Relaxed point defects in Ba2YInTe5 (Cmc21)

Each is one defect in a periodic cell, named by the atoms that it adds and removes. Nearby atoms may have rearranged, and its site needn't be the most stable one. Unless it was free, the lattice is the bulk crystal's, which may come from another functional.

In in place of one Y atom (Ba12In7Te30Y5, charge -2), relaxed in r2SCAN+rVV10:
54
Lattice="-6.8172 -10.1138 0 6.8172 -10.1138 0 0 0 14.1897" pbc="T T T"
Ba -2.274 -7.724 0.042
Ba 2.275 -7.725 0.04
Te 0.004 -14.304 0.332
Te -2.269 -4.19 0.342
Te 2.273 -4.186 0.343
Te -2.275 -11.099 1.9
Te 2.289 -11.105 1.898
Te 0.004 -0.981 1.865
Y -2.265 -14.35 2.366
Y 2.275 -14.352 2.368
Y 0.003 -4.223 2.364
Te -4.591 -7.217 2.629
Te 0 -7.203 2.618
Te 4.585 -7.214 2.626
In -4.561 -11.243 3.551
In 0.005 -11.23 3.558
In 4.567 -11.243 3.554
Te 0.003 -13.946 4.54
Te -2.266 -3.841 4.525
Te 2.272 -3.84 4.524
Ba -2.278 -7.484 5.257
Ba 2.281 -7.479 5.258
Ba 0 -17.521 5.429
Te -4.551 -10.04 6
Te 0.004 -10.041 6.008
Te 4.558 -10.037 6.001
Ba -2.279 -12.549 7.169
Ba 2.287 -12.543 7.172
Ba 0.005 -2.428 7.164
Te -2.378 -16.006 7.446
Te 2.39 -16.001 7.442
Te 0.005 -5.92 7.397
Te 0.007 -19.39 8.985
Te -2.284 -9.165 9.01
Te 2.296 -9.156 9.009
In 0.009 -15.878 9.529
Y -2.227 -5.96 9.485
Y 2.237 -5.957 9.487
Te -4.553 -13.063 9.709
Te 4.565 -13.066 9.708
Te 0.002 -12.765 9.705
In 0.007 -9.164 10.642
In -4.587 -8.842 10.622
In 4.599 -8.845 10.625
Te -2.435 -16.365 11.736
Te 2.446 -16.365 11.737
Te 0.004 -6.37 11.663
Ba -2.272 -12.743 12.289
Ba 2.282 -12.744 12.288
Ba 0.004 -2.633 12.297
Te -4.547 -10.188 13.044
Te 4.545 -10.189 13.047
Te 0.002 -10.228 13.171
Ba -0.001 -17.795 14.153

In in place of one Y atom (Ba12In7Te30Y5, charge -1, atomic moments summing to 0.6 μB), relaxed in r2SCAN+rVV10:
54
Lattice="-6.8172 -10.1138 0 6.8172 -10.1138 0 0 0 14.1897" pbc="T T T"
Ba -2.289 -7.709 0.032
Ba 2.288 -7.711 0.033
Te 0.004 -14.309 0.341
Te -2.269 -4.198 0.345
Te 2.275 -4.198 0.345
Te -2.27 -11.104 1.902
Te 2.285 -11.106 1.902
Te 0.007 -0.995 1.886
Y -2.266 -14.347 2.374
Y 2.275 -14.348 2.375
Y 0.004 -4.231 2.373
Te -4.572 -7.217 2.623
Te -0.002 -7.215 2.609
Te 4.568 -7.216 2.622
In -4.549 -11.247 3.562
In 0.005 -11.239 3.562
In 4.558 -11.247 3.562
Te 0.004 -13.952 4.549
Te -2.267 -3.849 4.546
Te 2.275 -3.849 4.543
Ba -0.001 -17.55 5.345
Ba -2.278 -7.475 5.254
Ba 2.28 -7.47 5.255
Te -4.547 -10.03 6.004
Te 0.005 -10.028 6.006
Te 4.553 -10.031 6.004
Ba -2.278 -12.528 7.15
Ba 2.288 -12.53 7.149
Ba 0.004 -2.416 7.166
Te 0.004 -5.918 7.431
Te -2.305 -16.004 7.459
Te 2.315 -16.007 7.455
Te 0.008 -19.349 8.982
Te -2.268 -9.158 9.021
Te 2.282 -9.149 9.018
In 0.007 -15.858 9.42
Y -2.253 -5.931 9.491
Y 2.261 -5.926 9.492
Te -4.541 -13.043 9.71
Te 4.552 -13.048 9.711
Te 0.005 -12.946 9.7
In -4.583 -8.916 10.645
In 4.593 -8.915 10.644
In 0.006 -9.023 10.666
Te -2.304 -16.37 11.658
Te 2.313 -16.371 11.659
Te 0.005 -6.295 11.669
Ba -2.273 -12.754 12.316
Ba 2.283 -12.758 12.317
Ba 0.005 -2.623 12.311
Te -4.544 -10.203 13.079
Te 0.001 -10.214 13.129
Te 4.538 -10.203 13.078
Ba -0.001 -17.808 14.187

In in place of one Ba atom (Ba31In17Te80Y16, charge -1), relaxed in r2SCAN+rVV10:
144
Lattice="9.0895 0 -14.1897 -9.0895 0 -14.1897 0 20.2277 0" pbc="T T T"
In -0.002 2.586 -28.07
Te -0.001 5.858 -28.028
Te -0.005 19.232 -26.493
Y 0.001 16.019 -26
Te 0.001 13.02 -25.765
In -0.004 8.98 -24.803
In -2.255 19.097 -24.815
In 2.248 19.098 -24.816
Te 0.001 6.27 -23.818
Te -2.277 16.368 -23.827
Te 2.28 16.369 -23.826
Ba 0.003 2.63 -23.119
Ba -2.271 12.754 -23.138
Ba 2.273 12.754 -23.138
Te -2.271 0.076 -22.358
Te 2.285 0.075 -22.358
Te 0.006 10.208 -22.359
Ba -2.27 7.701 -21.241
Ba 2.274 7.7 -21.241
Ba -4.544 17.819 -21.238
Ba 0.003 17.815 -21.248
Ba 4.55 17.819 -21.237
Te -2.27 4.201 -20.936
Te 2.269 4.2 -20.935
Te -4.543 14.31 -20.938
Te 0 14.309 -20.937
Te 4.543 14.311 -20.937
Te -0.005 0.983 -19.362
Te -2.28 11.101 -19.377
Te 2.266 11.101 -19.377
Te -4.578 0.986 -19.346
Te 4.567 0.985 -19.344
Y -4.561 4.225 -18.911
Y -0.001 4.221 -18.9
Y 4.561 4.225 -18.913
Y -2.273 14.335 -18.906
Y 2.272 14.336 -18.906
Te -4.544 7.221 -18.675
Te 0 7.212 -18.668
Te 4.543 7.221 -18.675
Te -2.265 17.315 -18.671
Te 2.267 17.316 -18.67
In -2.29 1.133 -17.706
In 2.282 1.133 -17.705
In -4.553 11.231 -17.71
In -0.005 11.238 -17.71
In 4.543 11.233 -17.71
In -6.848 1.145 -17.632
In 6.842 1.145 -17.629
Te -6.8 3.878 -16.77
Te 6.8 3.878 -16.77
Te -2.277 3.854 -16.737
Te 2.278 3.854 -16.737
Te -4.543 13.954 -16.738
Te 0 13.961 -16.736
Te 4.543 13.956 -16.738
Ba -6.824 7.443 -16.036
Ba 6.824 7.444 -16.036
Ba -2.277 7.462 -16.037
Ba 2.277 7.463 -16.037
Ba -4.549 17.603 -16.042
Ba 0.002 17.613 -16.031
Ba 4.554 17.606 -16.041
Te -4.545 10.013 -15.265
Te 0.005 10.019 -15.265
Te 4.556 10.015 -15.265
Te -2.274 20.153 -15.253
Te 2.288 20.154 -15.253
Te -6.819 20.094 -15.236
Te 6.835 20.097 -15.231
Ba -4.649 2.402 -14.154
Ba 0.002 2.416 -14.151
Ba 4.654 2.404 -14.152
Ba -6.819 12.513 -14.143
Ba -2.273 12.516 -14.148
Ba 2.277 12.517 -14.148
Ba 6.823 12.514 -14.143
Te -4.551 5.913 -13.832
Te 0 5.916 -13.835
Te 4.55 5.915 -13.832
Te -6.814 16.011 -13.843
Te -2.269 16.018 -13.845
Te 2.271 16.018 -13.845
Te 6.815 16.011 -13.842
Te -6.826 9.118 -12.285
Te -2.28 9.118 -12.287
Te 2.268 9.118 -12.287
Te 6.813 9.122 -12.282
Te -4.554 19.229 -12.28
Te -0.007 19.233 -12.277
Te 4.542 19.229 -12.277
Y -6.835 5.874 -11.806
Y -2.281 5.874 -11.811
Y 2.28 5.875 -11.811
Y 6.834 5.877 -11.806
Y -4.545 16.004 -11.812
Y 0.001 16.002 -11.811
Y 4.546 16.004 -11.812
Te -6.854 2.908 -11.551
Te -2.292 2.895 -11.59
Te 2.294 2.896 -11.589
Te -4.541 13.015 -11.577
Te 0 13.014 -11.577
Te 4.543 13.015 -11.577
Te 6.857 2.91 -11.548
In -4.553 8.98 -10.617
In -0.005 8.979 -10.622
In 4.542 8.982 -10.616
In -2.283 19.098 -10.613
In 2.273 19.097 -10.613
Te -4.545 6.266 -9.641
Te 0.001 6.261 -9.647
Te 4.546 6.267 -9.641
Te -2.27 16.372 -9.639
Te 2.271 16.371 -9.639
Ba 0.001 2.638 -8.962
Ba -4.549 2.636 -8.94
Ba 4.551 2.638 -8.941
Ba -2.271 12.749 -8.943
Ba 2.273 12.75 -8.943
Te -2.261 0.088 -8.166
Te 2.273 0.087 -8.166
Te -4.539 10.203 -8.171
Te 0.006 10.197 -8.175
Te 4.549 10.205 -8.169
Ba -2.27 7.695 -7.053
Ba 2.273 7.694 -7.052
Ba 0.003 17.818 -7.046
Te -2.264 4.2 -6.771
Te 2.264 4.198 -6.768
Te 0 14.309 -6.75
Te -0.006 0.985 -5.151
Te -2.277 11.096 -5.191
Te 2.263 11.096 -5.192
Y -0.001 4.208 -4.703
Y -2.272 14.33 -4.717
Y 2.271 14.33 -4.717
Te -0.001 7.206 -4.486
Te -2.272 17.303 -4.49
Te 2.274 17.302 -4.49
In -0.005 11.23 -3.517
Te 0.001 13.953 -2.546
Ba 0.002 17.611 -1.849
Te 0.005 10.007 -1.073
